Relaxed structures: Pnma Ca2Ge(100) on F-43m AlSb(111)B

3 cells of Ca2Ge(100) on 8 of AlSb(111)B, with [001] along [10-1]; the film is strained by +4.4% and −3.1% in the plane and −0.3% along its normal. The learned potential PET-MAD placed the film on the substrate, for up to three pairs of terminations. DFT then relaxed up to 6 Å on each side of the interface, with the rest of the substrate held and the rest of the film rigid, and the same atoms of each slab alone.

The interface (56 Al, 72 Ca, 36 Ge and 56 Sb atoms), relaxed in r2SCAN+rVV10:
220
Lattice="8.7189 0 0 0 15.1016 0 0 0 60.48" pbc="T T F"
Sb 4.366 0.295 7.306
Al 0.006 2.696 7.348
Sb 2.45 3.615 7.304
Sb 6.287 3.62 7.306
Al 6.704 6.192 7.345
Sb 0.006 7.846 7.306
Al 4.365 10.246 7.348
Sb 1.928 11.171 7.306
Sb 6.809 11.166 7.304
Al 2.344 13.743 7.345
Al 2.02 6.187 7.352
Sb 4.363 7.543 7.439
Al 6.379 13.738 7.352
Sb 0.004 15.094 7.439
Al 4.37 0.004 9.992
Al 2.187 3.78 9.99
Al 6.548 3.781 9.991
Al 0.01 7.555 9.992
Al 2.188 11.332 9.991
Al 6.546 11.33 9.99
Al 0.009 0.005 10.147
Al 4.369 7.556 10.147
Sb 0.009 5.04 10.932
Sb 4.368 12.591 10.932
Sb 2.207 1.273 10.955
Sb 6.532 1.274 10.955
Sb 4.367 5.019 10.955
Sb 2.173 8.825 10.955
Sb 6.566 8.823 10.955
Sb 0.007 12.57 10.955
Al 2.18 1.258 13.609
Al 6.539 1.258 13.609
Al 0 5.034 13.609
Al 4.359 5.034 13.609
Al 2.18 8.809 13.609
Al 6.539 8.809 13.609
Al 0 12.585 13.609
Al 4.359 12.585 13.609
Sb 0 2.517 14.499
Sb 4.359 2.517 14.499
Sb 2.18 6.292 14.499
Sb 6.539 6.292 14.499
Sb 0 10.068 14.499
Sb 4.359 10.068 14.499
Sb 2.18 13.843 14.499
Sb 6.539 13.843 14.499
Al 0 2.517 17.169
Al 4.359 2.517 17.169
Al 2.18 6.292 17.169
Al 6.539 6.292 17.169
Al 0 10.068 17.169
Al 4.359 10.068 17.169
Al 2.18 13.843 17.169
Al 6.539 13.843 17.169
Sb 0 0 18.059
Sb 4.359 0 18.059
Sb 2.18 3.775 18.059
Sb 6.539 3.775 18.059
Sb 0 7.551 18.059
Sb 4.359 7.551 18.059
Sb 2.18 11.326 18.059
Sb 6.539 11.326 18.059
Al 0 0 20.728
Al 4.359 0 20.728
Al 2.18 3.775 20.728
Al 6.539 3.775 20.728
Al 0 7.551 20.728
Al 4.359 7.551 20.728
Al 2.18 11.326 20.728
Al 6.539 11.326 20.728
Sb 2.18 1.258 21.618
Sb 6.539 1.258 21.618
Sb 0 5.034 21.618
Sb 4.359 5.034 21.618
Sb 2.18 8.809 21.618
Sb 6.539 8.809 21.618
Sb 0 12.585 21.618
Sb 4.359 12.585 21.618
Al 2.18 1.258 24.288
Al 6.539 1.258 24.288
Al 0 5.034 24.288
Al 4.359 5.034 24.288
Al 2.18 8.809 24.288
Al 6.539 8.809 24.288
Al 0 12.585 24.288
Al 4.359 12.585 24.288
Sb 2.185 13.841 25.018
Sb 0.007 10.079 25.127
Sb 4.355 2.518 25.234
Sb 8.705 2.508 25.187
Sb 2.178 6.3 25.172
Sb 6.539 6.279 25.22
Sb 4.354 10.071 25.157
Sb 6.534 13.851 25.227
Al 2.196 13.871 27.6
Al 2.136 6.405 27.836
Al 4.483 10.027 27.801
Al 8.627 10.117 27.752
Al 8.714 2.526 27.854
Al 4.249 2.575 27.935
Al 6.508 6.334 27.92
Al 6.485 13.785 27.921
Sb 2.225 11.364 28.685
Sb 8.671 7.667 28.815
Sb 0.06 14.976 28.765
Sb 4.261 15.092 28.84
Sb 2.088 3.882 28.854
Sb 4.337 7.582 28.882
Sb 6.542 11.327 28.908
Sb 6.495 3.747 28.952
Al 2.241 13.591 30.429
Ca 0.272 10.212 31.035
Ca 0.76 1.79 31.118
Ca 0.665 5.779 31.203
Ca 4.426 10.297 31.26
Ca 4.231 6.082 31.708
Al 6.484 3.507 31.765
Ca 4.255 0.874 31.991
Ge 2.322 8.398 32.742
Ge 2.397 13.569 32.804
Ge 7.03 1.303 32.885
Ge 2.569 3.484 32.858
Ge 6.89 5.643 33.018
Ge 6.789 10.816 33.11
Ca 8.105 13.527 33.051
Ca 8.151 8.262 33.653
Ca 8.602 3.497 34.042
Ca 4.847 12.954 34.478
Ca 4.756 8.672 34.573
Ca 4.886 3.483 34.656
Ca 1.948 6.082 34.739
Ca 1.592 10.902 34.655
Ca 1.751 0.737 34.831
Ca 6.889 0.846 35.908
Ca 7.008 10.917 36.046
Ca 6.927 5.898 36.09
Ge 8.468 13.494 36.385
Ge 4.082 0.857 36.701
Ge 4.082 5.891 36.701
Ge 8.441 8.376 36.659
Ge 4.082 10.924 36.701
Ge 8.418 3.339 36.871
Ca 2.567 3.373 37.364
Ca 2.567 8.407 37.364
Ca 2.567 13.441 37.364
Ca 6.033 3.388 38.428
Ca 6.033 8.422 38.428
Ca 6.033 13.456 38.428
Ca 0.487 0.851 38.678
Ca 0.487 5.885 38.678
Ca 0.487 10.919 38.678
Ca 3.955 0.869 39.737
Ca 3.955 5.902 39.737
Ca 3.955 10.936 39.737
Ge 2.444 3.38 40.396
Ge 2.444 8.414 40.396
Ge 2.444 13.447 40.396
Ge 6.804 0.864 40.501
Ge 6.804 5.898 40.501
Ge 6.804 10.932 40.501
Ca 8.316 3.384 41.16
Ca 8.316 8.418 41.16
Ca 8.316 13.452 41.16
Ca 4.849 3.369 42.22
Ca 4.849 8.402 42.22
Ca 4.849 13.436 42.22
Ca 1.673 0.87 42.469
Ca 1.673 5.903 42.469
Ca 1.673 10.937 42.469
Ca 6.928 0.855 43.535
Ca 6.928 5.889 43.535
Ca 6.928 10.923 43.535
Ge 8.44 3.373 44.198
Ge 8.44 8.407 44.198
Ge 8.44 13.441 44.198
Ge 4.082 0.857 44.291
Ge 4.082 5.891 44.291
Ge 4.082 10.924 44.291
Ca 2.567 3.373 44.955
Ca 2.567 8.407 44.955
Ca 2.567 13.441 44.955
Ca 6.033 3.388 46.019
Ca 6.033 8.422 46.019
Ca 6.033 13.456 46.019
Ca 0.487 0.851 46.269
Ca 0.487 5.885 46.269
Ca 0.487 10.919 46.269
Ca 3.955 0.869 47.328
Ca 3.955 5.902 47.328
Ca 3.955 10.936 47.328
Ge 2.444 3.38 47.987
Ge 2.444 8.414 47.987
Ge 2.444 13.447 47.987
Ge 6.804 0.864 48.092
Ge 6.804 5.898 48.092
Ge 6.804 10.932 48.092
Ca 8.316 3.377 48.68
Ca 8.316 8.411 48.68
Ca 8.316 13.445 48.68
Ca 4.862 3.382 49.811
Ca 4.862 8.415 49.811
Ca 4.862 13.449 49.811
Ca 1.679 0.865 50.147
Ca 1.679 5.899 50.147
Ca 1.679 10.933 50.147
Ca 7.037 0.864 51.087
Ca 7.037 5.898 51.087
Ca 7.037 10.932 51.087
Ge 8.378 3.381 51.615
Ge 8.378 8.415 51.615
Ge 8.378 13.449 51.615
Ge 4.167 0.87 52.187
Ge 4.167 5.904 52.187
Ge 4.167 10.938 52.187
Ca 2.298 3.384 52.708
Ca 2.298 8.417 52.708
Ca 2.298 13.451 52.708
Ca 5.893 3.38 53.266
Ca 5.893 8.414 53.266
Ca 5.893 13.448 53.266

The strained slab of Pnma Ca2Ge(100) alone (72 Ca and 36 Ge atoms), relaxed in r2SCAN+rVV10:
108
Lattice="8.7189 0 0 0 15.1016 0 0 0 35.84" pbc="T T F"
Ca 0.631 0.873 6.993
Ca 0.632 5.904 6.993
Ca 0.632 10.939 6.993
Ca 4.225 0.868 7.521
Ca 4.225 5.903 7.524
Ca 4.225 10.936 7.522
Ge 2.344 3.386 8.095
Ge 2.344 8.421 8.096
Ge 2.343 13.455 8.096
Ge 6.859 0.872 8.634
Ge 6.861 5.905 8.634
Ge 6.86 10.939 8.635
Ca 8.189 3.388 9.165
Ca 8.188 8.422 9.163
Ca 8.187 13.456 9.162
Ca 4.803 3.384 10.095
Ca 4.803 8.421 10.097
Ca 4.802 13.454 10.095
Ca 1.64 0.865 10.447
Ca 1.64 5.902 10.447
Ca 1.639 10.935 10.447
Ca 6.892 0.872 11.572
Ca 6.891 5.906 11.571
Ca 6.892 10.941 11.572
Ge 8.424 3.388 12.208
Ge 8.424 8.423 12.207
Ge 8.424 13.456 12.207
Ge 4.049 0.865 12.263
Ge 4.049 5.899 12.263
Ge 4.049 10.933 12.263
Ca 2.534 3.381 12.927
Ca 2.534 8.415 12.927
Ca 2.534 13.449 12.927
Ca 6 3.396 13.99
Ca 6 8.43 13.99
Ca 6 13.464 13.99
Ca 0.454 0.86 14.24
Ca 0.454 5.894 14.24
Ca 0.454 10.928 14.24
Ca 3.922 0.877 15.3
Ca 3.922 5.911 15.3
Ca 3.922 10.945 15.3
Ge 2.411 3.388 15.959
Ge 2.411 8.422 15.959
Ge 2.411 13.456 15.959
Ge 6.77 0.873 16.064
Ge 6.77 5.907 16.064
Ge 6.77 10.94 16.064
Ca 8.283 3.393 16.723
Ca 8.283 8.426 16.723
Ca 8.283 13.46 16.723
Ca 4.816 3.377 17.783
Ca 4.816 8.411 17.783
Ca 4.816 13.445 17.783
Ca 1.64 0.878 18.032
Ca 1.64 5.912 18.032
Ca 1.64 10.946 18.032
Ca 6.895 0.864 19.097
Ca 6.895 5.897 19.097
Ca 6.895 10.931 19.097
Ge 8.407 3.382 19.76
Ge 8.407 8.416 19.76
Ge 8.407 13.45 19.76
Ge 4.049 0.865 19.854
Ge 4.049 5.899 19.854
Ge 4.049 10.933 19.854
Ca 2.534 3.381 20.518
Ca 2.534 8.415 20.518
Ca 2.534 13.449 20.518
Ca 6 3.396 21.581
Ca 6 8.43 21.581
Ca 6 13.464 21.581
Ca 0.454 0.86 21.831
Ca 0.454 5.894 21.831
Ca 0.454 10.928 21.831
Ca 3.922 0.877 22.89
Ca 3.922 5.911 22.89
Ca 3.922 10.945 22.89
Ge 2.411 3.388 23.55
Ge 2.411 8.422 23.55
Ge 2.411 13.456 23.55
Ge 6.77 0.873 23.655
Ge 6.77 5.907 23.655
Ge 6.77 10.94 23.655
Ca 8.283 3.386 24.242
Ca 8.283 8.42 24.242
Ca 8.283 13.454 24.242
Ca 4.829 3.39 25.373
Ca 4.829 8.424 25.373
Ca 4.829 13.458 25.373
Ca 1.646 0.874 25.709
Ca 1.646 5.908 25.709
Ca 1.646 10.941 25.709
Ca 7.003 0.873 26.649
Ca 7.003 5.907 26.649
Ca 7.003 10.941 26.649
Ge 8.345 3.39 27.178
Ge 8.345 8.424 27.178
Ge 8.345 13.458 27.178
Ge 4.134 0.879 27.749
Ge 4.134 5.913 27.749
Ge 4.134 10.947 27.749
Ca 2.265 3.392 28.271
Ca 2.265 8.426 28.271
Ca 2.265 13.46 28.271
Ca 5.86 3.389 28.828
Ca 5.86 8.423 28.828
Ca 5.86 13.457 28.828

The interface (56 Al, 72 Ca, 36 Ge and 56 Sb atoms), relaxed in r2SCAN+rVV10:
220
Lattice="8.7189 0 0 0 15.1016 0 0 0 64" pbc="T T F"
Sb 2.172 6.286 7.699
Sb 6.532 13.837 7.699
Al 2.19 4.05 9.403
Al 0.241 7.42 9.393
Al 4.112 7.411 9.386
Al 6.55 11.601 9.403
Al 4.601 14.97 9.393
Al 8.471 14.961 9.386
Sb 2.174 1.255 9.926
Sb 6.534 8.806 9.926
Al 6.553 3.778 10.325
Al 2.193 11.329 10.325
Sb 6.543 1.227 10.623
Sb 0.039 5.059 10.624
Sb 4.341 5.056 10.621
Sb 2.184 8.778 10.623
Sb 4.398 12.609 10.624
Sb 8.7 12.607 10.621
Al 2.177 1.258 12.89
Al 6.537 8.809 12.89
Al 6.54 1.268 13.257
Al 4.367 5.029 13.259
Al 8.71 5.028 13.26
Al 2.18 8.819 13.257
Al 0.008 12.58 13.259
Al 4.351 12.579 13.26
Sb 0 2.517 14.038
Sb 4.359 2.517 14.038
Sb 2.18 6.292 14.038
Sb 6.539 6.292 14.038
Sb 0 10.068 14.038
Sb 4.359 10.068 14.038
Sb 2.18 13.843 14.038
Sb 6.539 13.843 14.038
Al 0 2.517 16.708
Al 4.359 2.517 16.708
Al 2.18 6.292 16.708
Al 6.539 6.292 16.708
Al 0 10.068 16.708
Al 4.359 10.068 16.708
Al 2.18 13.843 16.708
Al 6.539 13.843 16.708
Sb 0 0 17.598
Sb 4.359 0 17.598
Sb 2.18 3.775 17.598
Sb 6.539 3.775 17.598
Sb 0 7.551 17.598
Sb 4.359 7.551 17.598
Sb 2.18 11.326 17.598
Sb 6.539 11.326 17.598
Al 0 0 20.267
Al 4.359 0 20.267
Al 2.18 3.775 20.267
Al 6.539 3.775 20.267
Al 0 7.551 20.267
Al 4.359 7.551 20.267
Al 2.18 11.326 20.267
Al 6.539 11.326 20.267
Sb 2.18 1.258 21.157
Sb 6.539 1.258 21.157
Sb 0 5.034 21.157
Sb 4.359 5.034 21.157
Sb 2.18 8.809 21.157
Sb 6.539 8.809 21.157
Sb 0 12.585 21.157
Sb 4.359 12.585 21.157
Al 2.18 1.258 23.827
Al 6.539 1.258 23.827
Al 0 5.034 23.827
Al 4.359 5.034 23.827
Al 2.18 8.809 23.827
Al 6.539 8.809 23.827
Al 0 12.585 23.827
Al 4.359 12.585 23.827
Sb 0 2.517 24.717
Sb 4.359 2.517 24.717
Sb 2.18 6.292 24.717
Sb 6.539 6.292 24.717
Sb 0 10.068 24.717
Sb 4.359 10.068 24.717
Sb 2.18 13.843 24.717
Sb 6.539 13.843 24.717
Al 2.181 6.281 27.346
Al 4.334 2.519 27.406
Al 8.7 2.509 27.41
Al 6.534 6.264 27.397
Al 4.336 10.068 27.394
Al 8.716 10.103 27.385
Al 2.199 13.834 27.404
Al 6.529 13.855 27.353
Sb 8.718 7.572 28.2
Sb 4.367 0.008 28.315
Sb 2.151 3.785 28.313
Sb 6.514 3.757 28.287
Sb 4.359 7.542 28.266
Sb 2.173 11.323 28.29
Sb 6.516 11.334 28.251
Sb 0.004 15.079 28.272
Al 0.866 7.153 30.642
Al 3.537 7.059 30.738
Al 6.518 12.226 30.744
Al 7.88 14.56 30.736
Al 2.125 4.735 30.809
Al 5.166 14.599 30.817
Al 6.491 3.767 30.943
Al 2.237 11.35 30.945
Sb 8.477 5.188 32.032
Sb 2.208 8.947 32.132
Sb 0.07 12.347 32.127
Sb 6.567 1.363 32.184
Sb 4.437 4.99 32.178
Sb 4.298 12.452 32.165
Ca 8.715 7.727 34.102
Ca 8.148 14.503 34.179
Ca 8.337 3.205 34.383
Ca 3.964 7.473 34.404
Ca 3.421 3.391 34.763
Ca 3.268 13.553 34.919
Ca 7.376 11.112 35.421
Ge 1.493 1.018 35.761
Ge 1.658 5.827 35.874
Ge 6.286 8.424 35.985
Ge 1.594 11.056 36.06
Ge 5.997 13.607 36.181
Ge 5.938 3.419 36.293
Ca 7.468 5.854 36.73
Ca 7.423 0.988 36.961
Ca 4.276 10.852 37.372
Ca 4.018 0.931 37.516
Ca 4.087 5.838 37.646
Ca 0.945 8.527 37.638
Ca 1.029 3.443 37.771
Ca 0.822 13.418 37.772
Ca 6.193 8.453 38.942
Ca 6.121 13.468 39.062
Ca 6.165 3.409 39.184
Ge 7.693 10.973 39.601
Ge 3.306 3.407 39.694
Ge 3.306 8.441 39.694
Ge 3.306 13.475 39.694
Ge 7.66 5.934 39.764
Ge 7.669 0.867 39.869
Ca 1.79 0.89 40.358
Ca 1.79 5.924 40.358
Ca 1.79 10.957 40.358
Ca 5.257 0.905 41.421
Ca 5.257 5.939 41.421
Ca 5.257 10.972 41.421
Ca 8.43 3.402 41.671
Ca 8.43 8.436 41.671
Ca 8.43 13.47 41.671
Ca 3.179 3.419 42.73
Ca 3.179 8.453 42.73
Ca 3.179 13.487 42.73
Ge 1.668 0.896 43.39
Ge 1.668 5.93 43.39
Ge 1.668 10.964 43.39
Ge 6.027 3.415 43.495
Ge 6.027 8.449 43.495
Ge 6.027 13.482 43.495
Ca 7.54 0.901 44.153
Ca 7.54 5.935 44.153
Ca 7.54 10.969 44.153
Ca 4.072 0.885 45.214
Ca 4.072 5.919 45.214
Ca 4.072 10.953 45.214
Ca 0.896 3.42 45.463
Ca 0.896 8.454 45.463
Ca 0.896 13.488 45.463
Ca 6.152 3.406 46.528
Ca 6.152 8.44 46.528
Ca 6.152 13.473 46.528
Ge 7.664 0.89 47.191
Ge 7.664 5.924 47.191
Ge 7.664 10.958 47.191
Ge 3.306 3.407 47.285
Ge 3.306 8.441 47.285
Ge 3.306 13.475 47.285
Ca 1.79 0.89 47.949
Ca 1.79 5.924 47.949
Ca 1.79 10.957 47.949
Ca 5.257 0.905 49.012
Ca 5.257 5.939 49.012
Ca 5.257 10.972 49.012
Ca 8.43 3.402 49.262
Ca 8.43 8.436 49.262
Ca 8.43 13.47 49.262
Ca 3.179 3.419 50.322
Ca 3.179 8.453 50.322
Ca 3.179 13.487 50.322
Ge 1.668 0.896 50.981
Ge 1.668 5.93 50.981
Ge 1.668 10.964 50.981
Ge 6.027 3.415 51.086
Ge 6.027 8.449 51.086
Ge 6.027 13.482 51.086
Ca 7.54 0.894 51.673
Ca 7.54 5.928 51.673
Ca 7.54 10.962 51.673
Ca 4.086 0.898 52.804
Ca 4.086 5.932 52.804
Ca 4.086 10.966 52.804
Ca 0.903 3.416 53.14
Ca 0.903 8.45 53.14
Ca 0.903 13.483 53.14
Ca 6.26 3.415 54.08
Ca 6.26 8.449 54.08
Ca 6.26 13.483 54.08
Ge 7.601 0.898 54.609
Ge 7.601 5.932 54.609
Ge 7.601 10.966 54.609
Ge 3.391 3.421 55.18
Ge 3.391 8.455 55.18
Ge 3.391 13.489 55.18
Ca 1.522 0.9 55.702
Ca 1.522 5.934 55.702
Ca 1.522 10.968 55.702
Ca 5.117 0.897 56.259
Ca 5.117 5.931 56.259
Ca 5.117 10.965 56.259
